Relaxed structures: P6/mmm YGa2(0001) on I41/amd TiO2(101)

5 cells of YGa2(0001) on 4 of TiO2(101), with [1-100] along [010]; the film is strained by +5.0% and −1.6% in the plane and −1.7% along its normal. The learned potential PET-MAD placed the film on the substrate, for up to three pairs of terminations. DFT then relaxed up to 6 Å on each side of the interface, with the rest of the substrate held and the rest of the film rigid, and the same atoms of each slab alone.

The interface (30 Ga, 96 O, 48 Ti and 15 Y atoms), relaxed in r2SCAN+rVV10:
189
Lattice="7.5706 0 0 -3.7853 10.2416 0 0 0 44.8" pbc="T T F"
O -0.004 0.949 6.835
O 3.781 0.949 6.835
O -1.897 6.07 6.835
O 1.888 6.07 6.835
O 1.89 3.062 7.468
O 5.676 3.062 7.468
O -0.002 8.183 7.468
O 3.783 8.183 7.468
Ti -0.004 2.561 7.69
Ti 3.782 2.561 7.69
Ti -1.896 7.681 7.69
Ti 1.889 7.681 7.69
O -0.003 4.516 8.239
O 3.782 4.516 8.239
O -1.896 9.636 8.239
O 1.89 9.636 8.239
Ti 1.884 4.893 8.258
Ti 5.669 4.893 8.258
Ti -0.009 10.013 8.258
Ti 3.777 10.013 8.258
O -0.002 1.625 9.199
O 3.784 1.625 9.199
O -1.895 6.746 9.199
O 1.891 6.746 9.199
O 1.891 4.502 10.296
O 5.677 4.502 10.296
O -0.001 9.622 10.296
O 3.784 9.622 10.296
Ti 0.004 1.137 11.094
Ti 3.79 1.137 11.094
Ti -1.889 6.258 11.094
Ti 1.897 6.258 11.094
O 1.893 1.54 11.22
O 5.678 1.54 11.22
O 0 6.661 11.22
O 3.785 6.661 11.22
O 0 3.019 11.775
O 3.785 3.019 11.775
O -1.893 8.139 11.775
O 1.893 8.139 11.775
Ti 1.893 3.386 11.921
Ti 5.678 3.386 11.921
Ti 0 8.506 11.921
Ti 3.785 8.506 11.921
O 0 0.108 12.654
O 3.785 0.108 12.654
O -1.893 5.229 12.654
O 1.893 5.229 12.654
O 1.893 3.053 13.826
O 5.678 3.053 13.826
O 0 8.174 13.826
O 3.785 8.174 13.826
Ti 1.893 4.897 14.559
Ti 5.678 4.897 14.559
Ti 0 10.018 14.559
Ti 3.785 10.018 14.559
O 1.893 0.143 14.705
O 5.678 0.143 14.705
O 0 5.264 14.705
O 3.785 5.264 14.705
O 0 1.62 15.292
O 3.785 1.62 15.292
O -1.893 6.74 15.292
O 1.893 6.74 15.292
Ti 1.893 1.986 15.438
Ti 5.678 1.986 15.438
Ti 0 7.107 15.438
Ti 3.785 7.107 15.438
O 1.893 3.83 16.172
O 5.678 3.83 16.172
O 0 8.951 16.172
O 3.785 8.951 16.172
O 1.893 1.654 17.343
O 5.678 1.654 17.343
O 0 6.775 17.343
O 3.785 6.775 17.343
Ti 1.893 3.498 18.076
Ti 5.678 3.498 18.076
Ti 0 8.618 18.076
Ti 3.785 8.618 18.076
O 0 3.865 18.222
O 3.785 3.865 18.222
O -1.893 8.985 18.222
O 1.893 8.985 18.222
O 0 0.221 18.81
O 3.785 0.221 18.81
O -1.893 5.341 18.81
O 1.893 5.341 18.81
Ti 1.893 0.588 18.956
Ti 5.678 0.588 18.956
Ti 0 5.708 18.956
Ti 3.785 5.708 18.956
O 1.893 2.431 19.689
O 5.678 2.431 19.689
O 0 7.552 19.689
O 3.785 7.552 19.689
O 1.893 0.255 20.86
O 5.678 0.255 20.86
O 0 5.376 20.86
O 3.785 5.376 20.86
Ti 1.893 2.099 21.594
Ti 5.678 2.099 21.594
Ti 0 7.219 21.594
Ti 3.785 7.219 21.594
O 0.004 2.446 21.737
O -1.886 7.549 21.744
O 3.786 2.416 21.766
O 1.886 7.547 21.758
O 3.785 9.065 22.234
O 1.899 3.943 22.283
O 5.678 3.936 22.333
O -0.002 9.054 22.337
Ti 0.005 4.298 22.407
Ti 3.787 4.343 22.428
Ti -1.899 9.394 22.372
Ti 1.9 9.405 22.365
O 1.83 0.956 23.307
O 5.741 1.004 23.265
O -0.011 6.088 23.321
O 3.794 6.125 23.304
O 0.085 3.738 24.301
O 3.724 3.724 24.287
O -2.008 8.82 24.285
O 1.994 8.945 24.262
Ti 1.901 0.424 25.102
Ti 5.674 0.591 25.081
Ti 3.75 5.422 25.191
Ti -0.02 5.613 25.185
O 3.785 0.595 25.391
Ti 1.849 7.8 25.626
O -0.001 0.617 25.681
Ti 3.821 2.561 25.705
O -1.96 5.618 25.7
O 1.907 5.834 25.667
Ti -2.008 7.651 25.672
Ti 0.081 2.661 25.753
O -0.067 7.45 26.029
O 5.728 2.399 26.059
O 1.94 2.125 26.203
O 3.656 7.45 26.343
O 0.149 4.274 26.752
O -1.942 9.311 26.792
O 1.727 9.436 26.771
O 3.643 4.173 27.002
Y 3.679 9.671 27.702
Y 5.81 4.164 27.78
Y -0.096 8.883 27.85
Y 2.69 5.929 28.056
Y 2.537 2.449 28.372
Ga -2.356 6.374 29.743
Ga 0.036 2.182 29.822
Ga 0.136 6.337 29.95
Ga 5.133 2.2 29.964
Ga 1.451 0.177 30.273
Ga 1.356 4.271 30.33
Ga 1.521 8.33 30.26
Ga 3.913 0.193 30.387
Ga 3.921 4.307 30.465
Ga 3.967 8.315 30.464
Y -1.111 4.277 32.134
Y 6.461 0.234 32.151
Y 2.612 2.206 32.238
Y 2.626 6.324 32.232
Y -1.075 8.294 32.152
Ga 1.413 0.169 34.154
Ga 3.901 0.169 34.17
Ga 0.116 2.217 34.17
Ga 5.198 2.218 34.154
Ga 1.413 4.266 34.154
Ga 3.901 4.266 34.17
Ga 0.116 6.314 34.17
Ga 5.198 6.314 34.154
Ga 1.413 8.363 34.154
Ga 3.901 8.362 34.17
Y 6.441 0.168 36.177
Y 2.656 2.217 36.177
Y -1.129 4.265 36.177
Y 2.656 6.313 36.177
Y -1.129 8.362 36.177
Ga 1.406 0.166 37.946
Ga 5.191 2.215 37.946
Ga 1.406 4.263 37.946
Ga 5.191 6.311 37.946
Ga 1.406 8.359 37.946
Ga 3.896 0.166 37.952
Ga 0.111 2.215 37.952
Ga 3.896 4.263 37.952
Ga 0.111 6.311 37.952
Ga 3.896 8.36 37.952

The strained slab of P6/mmm YGa2(0001) alone (30 Ga and 15 Y atoms), relaxed in r2SCAN+rVV10:
45
Lattice="7.5706 0 0 -3.7853 10.2416 0 0 0 23.04" pbc="T T F"
Y 6.539 0.188 6.817
Y 2.754 2.237 6.817
Y -1.034 4.286 6.817
Y 2.756 6.334 6.817
Y -1.034 8.382 6.817
Ga 1.507 0.188 8.543
Ga 4.001 0.189 8.537
Ga 0.216 2.239 8.534
Ga 5.292 2.236 8.542
Ga 1.507 4.285 8.543
Ga 4.001 4.286 8.535
Ga -2.279 6.333 8.546
Ga 0.216 6.335 8.534
Ga 1.506 8.381 8.541
Ga 4.001 8.383 8.538
Y 6.541 0.189 10.6
Y 2.755 2.237 10.6
Y -1.029 4.285 10.6
Y 2.755 6.334 10.6
Y -1.029 8.382 10.6
Ga 1.51 0.189 12.527
Ga 3.999 0.189 12.543
Ga 0.213 2.237 12.543
Ga 5.296 2.237 12.527
Ga 1.51 4.286 12.527
Ga 3.998 4.285 12.543
Ga -2.275 6.334 12.527
Ga 0.213 6.334 12.543
Ga 1.51 8.382 12.527
Ga 3.999 8.382 12.543
Y 6.539 0.188 14.55
Y 2.754 2.236 14.55
Y -1.032 4.285 14.55
Y 2.754 6.333 14.55
Y -1.032 8.381 14.55
Ga 1.504 0.186 16.319
Ga 3.994 0.186 16.325
Ga 0.209 2.235 16.325
Ga 5.289 2.234 16.319
Ga 1.503 4.282 16.319
Ga 3.994 4.283 16.325
Ga -2.282 6.331 16.319
Ga 0.209 6.331 16.325
Ga 1.503 8.379 16.319
Ga 3.994 8.379 16.325
